Relaxed surfaces of Ba3Lu4O9 (R32)

Miller indices refer to the conventional cell with roughly a = 6.0 Å, c = 24.7 Å. A slab's termination, or an adsorbate's site, needn't be the most stable one. Unless it was free, the lattice is the bulk crystal's, which may come from another functional.

A (01-12) slab (18 Ba, 24 Lu and 54 O atoms), relaxed in r2SCAN:
96
Lattice="5.9992 0 0 0 17.9809 0 0 0 30.1833" pbc="T T F"
O 2.55 17.75 7.907
Ba 0.164 0.241 8.147
O 0.38 5.445 8.559
O 0.437 14.531 8.643
Ba 2.918 15.313 8.559
Ba 2.907 6.092 8.818
Lu 0.098 12.639 9.612
Lu 0.051 3.708 9.683
O 1.752 11.321 9.666
Lu 3.055 0.491 9.845
O 4.505 2.194 9.785
O 1.483 2.099 9.879
O 4.43 7.97 9.895
Lu 3.066 9.627 10.031
O 4.734 17.107 9.983
O 4.628 11.2 10.227
O 1.644 7.944 10.28
Lu 5.955 6.63 10.419
O 1.661 16.859 10.535
O 4.256 14.031 10.563
Lu 5.963 15.474 10.612
O 4.452 4.888 10.714
O 1.381 4.72 11.099
Lu 3.043 3.274 11.215
Lu 3.017 12.45 11.236
O 1.092 13.527 11.278
Ba 0.109 9.655 11.83
Ba 0.04 0.615 11.925
O 3.123 1.139 12.091
O 2.872 10.101 12.07
Ba 2.984 6.994 12.593
O 5.745 7.093 12.565
O 5.677 16.014 12.72
Ba 2.972 16.121 12.732
O 3.313 3.677 13.296
O 3.284 12.692 13.348
Ba 5.975 4.419 13.424
Ba 5.949 13.339 13.605
Lu 2.962 1.587 14.207
Lu 2.928 10.594 14.201
O 1.265 0.27 14.357
O 1.233 9.308 14.38
Lu 5.973 7.523 14.707
O 4.376 9.085 14.714
O 4.377 0.08 14.822
O 1.629 6.091 14.752
Lu 5.975 16.489 14.821
O 1.627 15.069 14.941
O 4.627 5.897 15.243
O 1.377 2.906 15.361
Lu 2.975 4.477 15.362
O 4.629 14.875 15.432
O 1.377 11.882 15.47
Lu 2.973 13.443 15.476
O 4.265 2.716 15.827
O 4.233 11.659 15.803
Lu 5.962 1.399 15.976
Lu 5.927 10.372 15.982
Ba 2.95 7.628 16.579
O 0.285 8.275 16.836
Ba 2.976 16.548 16.76
O 0.314 17.29 16.887
Ba 5.972 4.846 17.451
O 2.677 4.952 17.464
O 2.745 13.873 17.618
Ba 5.984 13.973 17.59
O 0.124 1.846 18.092
O 5.872 10.865 18.113
Ba 3.039 2.37 18.258
Ba 3.108 11.311 18.353
O 4.092 7.439 18.905
Lu 0.018 8.517 18.947
Lu 0.043 17.693 18.968
O 4.381 16.247 19.085
O 1.453 16.079 19.469
O 4.661 4.108 19.649
Lu 2.963 5.493 19.572
O 1.257 6.936 19.62
Lu 2.955 14.337 19.764
O 4.644 13.022 19.903
O 1.628 9.766 19.957
O 1.734 3.859 20.201
Lu 0.067 11.339 20.152
O 4.483 0.887 20.304
Lu 0.055 2.495 20.339
O 1.43 12.996 20.289
O 1.505 0.791 20.399
O 4.752 9.646 20.517
Lu 3.05 17.259 20.5
Lu 3.098 8.327 20.572
Ba 5.907 14.874 21.365
O 3.437 6.436 21.541
Ba 5.917 5.653 21.624
O 3.379 15.522 21.625
Ba 3.164 2.745 22.036
O 5.549 3.216 22.276

A (01-12) slab (9 Ba, 12 Lu and 27 O atoms), relaxed in r2SCAN with the first 19 atoms held:
48
Lattice="5.9992 0 0 0 8.9904 0 0 0 29.5844" pbc="T T F"
O 3.269 1.223 12.096
Ba 3 6.989 12.694
O 5.7 6.989 12.694
O 3.269 3.764 13.293
Ba 0 4.37 13.478
Lu 3 1.604 14.2
O 1.31 0.275 14.365
O 4.419 0.096 14.796
Lu 0 7.502 14.785
O 1.649 6.088 14.853
O 4.649 5.888 15.331
O 1.42 2.89 15.388
Lu 3 4.474 15.398
O 4.31 2.71 15.819
Lu 0 1.382 15.984
Ba 3 7.606 16.706
O 0.27 8.212 16.89
Ba 0 4.987 17.489
O 2.701 4.987 17.489
O 2.586 8.729 7.919
Ba 0.189 0.251 8.157
O 0.431 5.557 8.591
Ba 2.954 6.338 8.594
Lu 0.065 3.719 9.62
O 4.554 2.182 9.709
Lu 3.087 0.526 9.844
O 1.51 2.104 9.842
O 4.733 8.084 9.979
O 1.687 7.902 10.54
Lu 0.029 6.519 10.599
O 4.455 4.885 10.669
Lu 3.054 3.329 11.202
O 1.29 4.624 11.172
Ba 0.033 0.636 11.935
O 5.954 1.864 18.088
Ba 3.144 2.392 18.331
O 4.227 7.341 18.993
Lu 0.076 8.558 18.968
Lu 2.978 5.415 19.709
O 1.344 6.985 19.651
O 4.7 4.069 19.8
O 1.7 0.801 19.924
Lu 0.122 2.387 20.11
O 1.533 3.968 20.255
O 4.815 0.68 20.5
Lu 3.162 8.342 20.559
Ba 5.959 5.779 21.457
O 3.485 6.502 21.574

A (02-27) slab (15 Ba, 20 Lu and 45 O atoms), relaxed in r2SCAN with the first 18 atoms held:
80
Lattice="5.9992 0 0 2.9996 20.5496 0 0 0 25.0599" pbc="T T F"
O 4.419 7.226 10.867
O 7.419 9.806 12.095
Lu 5.999 8.2 12.323
O 7.648 13.04 12.321
Ba 3 5.342 12.379
O 3.269 19.887 12.36
O 2.701 2.612 12.53
Ba 5.999 2.612 12.53
O 4.31 9.53 12.472
Lu 3 11.344 12.475
Lu 5.999 14.431 12.585
O 7.31 16.244 12.588
O 6.269 5.888 12.7
O 4.649 12.735 12.739
Lu 3 17.574 12.737
Ba 5.999 20.433 12.681
O 4.419 15.969 12.965
O 7.419 18.548 14.193
O 3.425 2.151 8.202
O 4.751 12.569 8.211
O 5.636 6.006 8.314
Lu 3.125 11.392 8.331
Lu 6.04 14.36 8.33
Ba 5.888 2.917 8.389
Ba 5.877 8.394 8.389
O 4.586 15.978 8.384
Lu 3.082 17.431 8.449
O 7.875 19.358 8.402
O 3.268 9.028 8.457
O 7.579 15.951 8.535
Lu 3.213 0.017 8.619
O 7.606 12.751 8.58
Ba 3.03 6.017 8.656
O 4.693 19.175 8.989
O 1.1 1.372 10.054
O 1.688 4.379 10.09
Ba 6.077 17.162 10.2
Lu 3.059 20.024 10.198
Lu 2.914 2.586 10.311
O 3.325 11.079 10.338
Ba 3 14.442 10.273
O 1.326 7.503 10.414
O 5.811 14.423 10.417
O 4.065 0.563 10.488
O 4.634 3.989 10.51
Lu 6.006 5.661 10.481
Ba 6.028 11.752 10.581
O 2.956 17.703 10.583
Lu 2.999 8.906 10.697
Lu 5.999 16.869 14.363
O 4.634 1.236 14.55
O 5.955 8.072 14.477
Ba 3.028 14.022 14.479
O 4.065 4.662 14.572
O 2.812 11.351 14.643
O 4.326 18.272 14.646
Lu 3.006 20.113 14.579
Lu 2.914 2.639 14.749
O 6.324 14.696 14.722
Ba 6 11.332 14.787
Lu 6.058 5.75 14.862
Ba 3.077 8.613 14.86
O 1.688 0.846 14.97
O 1.1 3.853 15.006
O 1.693 6.6 16.071
Lu 3.213 5.208 16.441
Ba 6.03 19.758 16.404
O 4.579 9.824 16.525
O 4.606 13.023 16.48
Lu 6.082 8.343 16.61
O 6.267 16.746 16.603
Ba 5.888 2.308 16.671
O 4.876 6.416 16.658
O 1.586 9.796 16.676
Lu 3.04 11.414 16.73
Lu 6.124 14.382 16.729
Ba 2.877 17.38 16.671
O 8.636 19.769 16.746
O 7.751 13.205 16.849
O 3.425 3.073 16.858

A (01-15) slab (9 Ba, 12 Lu and 27 O atoms), relaxed in r2SCAN:
48
Lattice="5.9992 0 0 2.9996 11.9922 0 0 0 26.225" pbc="T T F"
O 5.301 1.873 7.94
Lu 6.054 3.757 8.223
O 4.882 5.465 8.401
O 3.372 8.596 8.797
O 1.843 4.66 8.896
Lu 3.078 6.441 8.962
Ba 5.869 9.234 9.051
Ba 3 11.853 9.23
O 5.563 11.932 9.395
Ba 3.273 2.41 9.517
O 5.657 3.463 10.303
O 7.272 7.277 10.271
Lu 5.935 5.661 10.483
O 4.069 6.633 10.856
Lu 2.884 8.642 11.008
O 7.61 10.353 10.999
O 4.62 9.857 11.428
Lu 5.915 11.615 11.503
O 4.223 1.397 11.96
O 1.347 1.146 12.224
Lu 5.859 2.747 12.365
O 6.238 5.125 12.506
Ba 2.899 5.385 12.908
O 2.545 8.241 13.112
Ba 5.894 8.241 13.112
Ba 2.899 11.097 13.317
O 6.238 11.356 13.719
Lu 2.859 1.742 13.86
O 4.346 3.343 14.001
O 1.223 3.093 14.265
Lu 5.915 4.866 14.722
O 4.62 6.624 14.797
O 1.611 6.128 15.226
Lu 2.884 7.839 15.217
O 4.069 9.848 15.369
Lu 5.935 10.82 15.742
O 2.657 1.026 15.922
O 7.272 9.204 15.954
Ba 6.273 2.079 16.708
O 5.563 4.549 16.83
Ba 3 4.628 16.995
Ba 5.869 7.247 17.174
Lu 3.078 10.041 17.263
O 7.842 11.821 17.329
O 3.372 7.885 17.428
O 4.882 11.016 17.824
Lu 3.055 0.732 18.002
O 2.302 2.616 18.284

A (10-17) slab (12 Ba, 16 Lu and 36 O atoms), relaxed in r2SCAN with the first 26 atoms held:
64
Lattice="5.9992 0 0 -2.9996 14.6899 0 0 0 27.2447" pbc="T T F"
O 0.27 8.644 11.811
Ba 3 0.235 11.945
Lu 0 10.782 11.865
Lu 0 6.439 12.078
Lu 0 2.136 12.233
O -0.299 4.288 12.155
Ba 3 4.288 12.155
Ba 3 8.341 12.366
Lu 3 12.483 12.445
O -2.73 14.621 12.5
O -1.689 10.673 13.199
O 1.649 6.218 13.476
O 1.42 11.059 13.463
O 4.419 1.804 13.782
O -1.35 6.645 13.769
O 1.31 2.189 14.045
O 3.269 12.932 14.745
Lu 0 0.379 14.8
Ba 0 4.522 14.879
Lu 3 10.727 15.012
Ba 0 8.575 15.089
O 2.701 8.575 15.089
Lu 3 6.424 15.167
Ba 0 12.628 15.3
Lu 3 2.081 15.379
O 3.269 4.219 15.434
Ba 2.277 9.968 7.75
O 1.166 7.557 8.169
O 2.013 12.481 8.187
O 3.179 4.236 8.668
O 3.866 8.404 8.689
O 2.713 0.015 9.041
Lu 2.869 6.468 9
Lu 3.033 2.157 9.231
Lu 0.28 12.54 9.311
Ba -0.044 4.373 9.447
Lu -0.237 8.265 9.528
Ba -2.865 14.285 9.486
O 0.257 10.385 9.562
O 4.672 1.952 10.441
O 4.651 6.439 10.369
O 1.632 6.126 10.628
O 1.659 2.318 10.757
O -1.397 12.455 10.99
O 1.345 12.731 11.127
O 4.345 0.132 16.117
O 1.602 0.407 16.255
O -1.341 10.544 16.488
O -1.367 6.737 16.616
O 1.673 10.91 16.804
O 1.651 6.424 16.876
O 3.256 2.478 17.683
Lu 2.763 4.598 17.716
Ba 2.955 8.489 17.798
Ba 3.134 13.267 17.759
Lu 3.28 0.323 17.933
Lu 0.033 10.706 18.013
Lu -0.131 6.395 18.245
O -0.287 12.847 18.204
O 0.866 4.459 18.556
O 0.179 8.627 18.577
O 5.013 0.382 19.057
O 4.166 5.306 19.076
Ba 5.276 2.895 19.494
